Relaxed structures from a DFT study of the reaction O-H* + HfI4 → O-HfI3* + HI (first ligand exchange) on hydroxylated α-Al2O3(0001), with 15.3 bridging OH per nm²

They can include metastable forms and reference structures, such as a clean host or a free molecule. Learned potentials proposed many of the starting structures, and made any amorphous part.

A slab (Al49H20HfI3O84), relaxed in r2SCAN+rVV10 with the first 35 atoms held:
157
Lattice="12.5758 0 0 -6.2879 10.891 0 0 0 25" pbc="T T F"
Al 0.001 0 6
Al 8.085 1.556 6
Al 3.594 3.112 6
Al -0.897 4.668 6
Al 7.187 6.224 6
Al 2.696 7.78 6
Al -1.796 9.335 6
O 11.002 0.59 6.137
O 1.299 1.069 6.137
O 3.871 1.453 6.137
O 6.511 2.146 6.137
O 9.383 2.625 6.137
O -0.621 3.009 6.137
O 2.019 3.702 6.137
O 4.892 4.181 6.137
O 7.464 4.565 6.137
O -2.472 5.258 6.137
O 0.401 5.737 6.137
O 2.972 6.121 6.137
O 5.612 6.814 6.137
O -4.091 7.293 6.137
O -1.519 7.677 6.137
O 1.121 8.369 6.137
O 3.994 8.848 6.137
O 6.565 9.233 6.137
O -3.37 9.925 6.137
O -0.498 10.404 6.137
O 2.074 10.788 6.137
Al 5.39 1.038 7.002
Al 0.899 2.594 7.002
Al 8.984 4.149 7.002
Al 4.492 5.705 7.002
Al 0.001 7.261 7.002
Al -4.49 8.817 7.002
Al 3.594 10.373 7.002
Al 2.695 0.516 7.282
Al 10.778 2.072 7.281
Al 6.291 3.63 7.28
Al 1.798 5.189 7.276
Al -2.696 6.745 7.28
Al 5.391 8.299 7.282
Al 0.899 9.855 7.283
O 4.276 0.067 8.283
O 6.789 0.559 8.28
O 9.598 0.934 8.283
O -0.218 1.622 8.285
O 2.295 2.116 8.279
O 5.109 2.49 8.278
O 7.87 3.175 8.284
O 10.381 3.665 8.275
O 0.613 4.043 8.281
O 3.379 4.73 8.279
O 5.892 5.224 8.279
O 8.699 5.598 8.277
O -1.115 6.289 8.272
O 1.402 6.783 8.279
O 4.209 7.156 8.275
O 6.972 7.846 8.277
O -3.093 8.34 8.275
O -0.285 8.713 8.279
O 2.477 9.404 8.28
O 4.991 9.897 8.282
O -4.776 10.269 8.277
Al 3.6 3.106 9.137
Al -0.909 4.666 9.132
Al 8.087 1.552 9.159
Al 7.193 6.227 9.154
Al 2.702 7.791 9.156
Al -1.801 9.335 9.16
Al 6.289 10.886 9.156
Al 5.393 1.029 9.618
Al 0.888 2.578 9.608
Al 8.973 4.146 9.616
Al 4.515 5.708 9.599
Al -0.01 7.282 9.602
Al -4.493 8.818 9.615
Al 3.592 10.375 9.626
O 0.209 5.63 10.44
O 2.987 6.337 10.441
O 8.361 0.121 10.475
O 11.185 0.487 10.487
O 1.11 0.956 10.462
O 3.864 1.677 10.458
O 6.692 2.036 10.469
O 9.2 2.522 10.478
O -0.617 3.234 10.482
O 2.204 3.598 10.461
O 4.695 4.078 10.479
O 7.458 4.787 10.467
O -2.288 5.143 10.452
O 5.807 6.707 10.45
O 8.301 7.186 10.463
O -1.53 7.896 10.452
O 1.31 8.242 10.471
O 3.801 8.739 10.465
O 6.561 9.457 10.464
O -3.189 9.812 10.47
O -0.683 10.291 10.469
Al 1.803 5.218 11.227
Al 2.691 0.513 11.405
Al 10.767 2.073 11.424
Al 6.298 3.631 11.41
Al -2.699 6.741 11.389
Al 5.385 8.296 11.396
Al 0.902 9.845 11.41
Al 12.564 0.005 11.728
Al 8.051 1.571 11.734
Al 3.601 3.097 11.703
Al -0.922 4.691 11.691
Al 7.164 6.246 11.726
Al -1.815 9.354 11.739
Al 2.661 7.776 11.756
O 4.226 7.323 12.526
O -0.269 8.856 12.547
O 6.921 0.439 12.601
O 9.584 1.129 12.612
O -0.379 1.566 12.574
O 2.418 2.042 12.557
O 5.117 2.659 12.573
O 7.655 3.1 12.628
H 0.831 3.284 12.635
O -2.009 3.579 12.619
O 0.689 4.259 12.614
O 6.002 5.127 12.576
O 8.705 5.762 12.565
O -1.301 6.201 12.582
O 1.602 6.559 12.623
H -0.607 6.88 12.619
O 6.762 7.764 12.62
O -2.934 8.212 12.613
O 2.256 9.296 12.635
O 5.137 9.782 12.611
O -4.764 10.443 12.578
O -2.233 10.88 12.62
H 4.808 0.599 12.678
H 8.387 3.738 12.662
O 3.194 4.632 12.674
H 3.988 5.213 12.671
H 7.516 8.376 12.661
H 3.023 9.888 12.703
H 7.219 0.164 13.471
H 9.639 1.439 13.517
H -0.428 1.605 13.533
H 2.56 1.865 13.492
H 5.272 2.853 13.498
H -1.74 3.465 13.535
H 6.214 4.946 13.495
H 8.865 6.001 13.479
H 4.404 7.351 13.471
H -2.581 7.962 13.472
H -0.065 8.88 13.486
H 5.457 9.462 13.459
H -4.556 10.626 13.495
Hf 1.704 5.39 14.179
I 0.947 2.985 15.627
I 4.021 5.85 15.695
I 0.105 7.07 15.725

A slab (Al49H20HfI3O84), relaxed in r2SCAN+rVV10 with the first 35 atoms held:
157
Lattice="12.5758 0 0 -6.2879 10.891 0 0 0 25" pbc="T T F"
Al 0.001 0 6
Al 8.085 1.556 6
Al 3.594 3.112 6
Al -0.897 4.668 6
Al 7.187 6.224 6
Al 2.696 7.78 6
Al -1.796 9.335 6
O 11.002 0.59 6.137
O 1.299 1.069 6.137
O 3.871 1.453 6.137
O 6.511 2.146 6.137
O 9.383 2.625 6.137
O -0.621 3.009 6.137
O 2.019 3.702 6.137
O 4.892 4.181 6.137
O 7.464 4.565 6.137
O -2.472 5.258 6.137
O 0.401 5.737 6.137
O 2.972 6.121 6.137
O 5.612 6.814 6.137
O -4.091 7.293 6.137
O -1.519 7.677 6.137
O 1.121 8.369 6.137
O 3.994 8.848 6.137
O 6.565 9.233 6.137
O -3.37 9.925 6.137
O -0.498 10.404 6.137
O 2.074 10.789 6.137
Al 5.391 1.038 7.002
Al 0.899 2.594 7.002
Al 8.984 4.149 7.002
Al 4.492 5.705 7.002
Al 0.001 7.261 7.002
Al -4.491 8.817 7.002
Al 3.594 10.373 7.002
Al 2.693 0.523 7.277
Al 10.779 2.075 7.28
Al 6.289 3.631 7.286
Al 1.799 5.186 7.283
Al -2.696 6.738 7.279
Al 5.389 8.298 7.282
Al 0.903 9.856 7.279
O 4.276 0.066 8.274
O 6.786 0.558 8.28
O 9.596 0.934 8.274
O -0.216 1.622 8.274
O 2.301 2.114 8.28
O 5.102 2.485 8.284
O 7.869 3.181 8.28
O 10.382 3.673 8.275
O 0.616 4.043 8.278
O 3.377 4.732 8.286
O 5.891 5.224 8.283
O 8.698 5.605 8.281
O -1.113 6.289 8.279
O 1.399 6.785 8.283
O 4.208 7.154 8.278
O 6.974 7.843 8.283
O -3.093 8.338 8.273
O -0.282 8.71 8.274
O 2.476 9.398 8.281
O 4.991 9.894 8.272
O -4.772 10.267 8.279
Al 12.572 0.001 9.145
Al -0.9 4.665 9.149
Al -1.793 9.335 9.092
Al 8.089 1.56 9.155
Al 3.593 3.111 9.165
Al 7.186 6.22 9.16
Al 2.701 7.778 9.156
Al 5.399 1.045 9.616
Al 0.896 2.601 9.61
Al 8.982 4.152 9.619
Al 4.488 5.701 9.621
Al 0.008 7.245 9.613
Al -4.503 8.817 9.612
Al 3.59 10.375 9.611
O 1.107 0.966 10.45
O 6.555 9.458 10.449
O 8.362 0.126 10.453
O 11.184 0.479 10.459
O 3.874 1.644 10.485
O 6.702 2.045 10.456
O 9.201 2.521 10.465
O -0.626 3.228 10.46
O 2.209 3.578 10.48
O 4.706 4.064 10.475
O 7.473 4.801 10.48
O -2.294 5.149 10.472
O 0.217 5.617 10.457
O 2.965 6.347 10.468
O 5.8 6.703 10.465
O 8.311 7.208 10.487
O -1.534 7.878 10.451
O 1.281 8.264 10.489
O 3.806 8.74 10.457
O -3.176 9.824 10.461
O -0.678 10.282 10.464
Al 2.661 0.522 11.365
Al 10.776 2.069 11.399
Al 6.296 3.632 11.412
Al 1.798 5.189 11.412
Al -2.705 6.733 11.428
Al 5.39 8.301 11.396
Al 0.933 9.877 11.41
Al -1.789 9.298 11.582
Al 12.544 0.018 11.714
Al 8.066 1.582 11.731
Al -0.907 4.666 11.708
Al 7.158 6.252 11.736
Al 2.691 7.803 11.729
Al 3.585 3.128 11.752
O 6.91 0.446 12.541
O -1.285 6.217 12.534
O -4.756 10.436 12.519
O 9.603 1.097 12.561
O -0.421 1.538 12.614
O 2.488 1.951 12.608
O 5.128 2.646 12.566
O 7.665 3.098 12.629
O -2.048 3.558 12.606
O 0.624 4.209 12.578
O 3.158 4.652 12.631
O 6.032 5.117 12.604
O 8.692 5.862 12.64
O 1.522 6.707 12.59
O 4.222 7.324 12.566
O 6.752 7.777 12.619
O 2.275 9.321 12.607
O 5.141 9.786 12.602
H 4.893 0.524 12.737
H 0.321 2.163 12.653
H 8.423 3.7 12.698
H 3.909 5.267 12.684
H -0.046 7.98 12.722
H 7.48 8.416 12.678
O -0.32 8.922 12.715
H 3.008 9.954 12.676
O -2.127 10.757 12.733
O -2.796 8.296 12.768
H 7.05 0.231 13.473
H 9.757 1.276 13.489
H 2.734 1.729 13.509
H 5.337 2.718 13.499
H -1.708 3.277 13.459
H 0.788 4.448 13.491
H 6.352 4.854 13.47
H -1.46 6.208 13.482
H 8.752 6.277 13.506
H 1.761 6.505 13.498
H 4.395 7.544 13.481
H 5.486 9.537 13.464
H -4.679 10.597 13.468
Hf -1.992 9.197 14.304
I 5.773 0.305 15.732
I -1.016 7.043 15.803
I -4.314 9.624 15.789
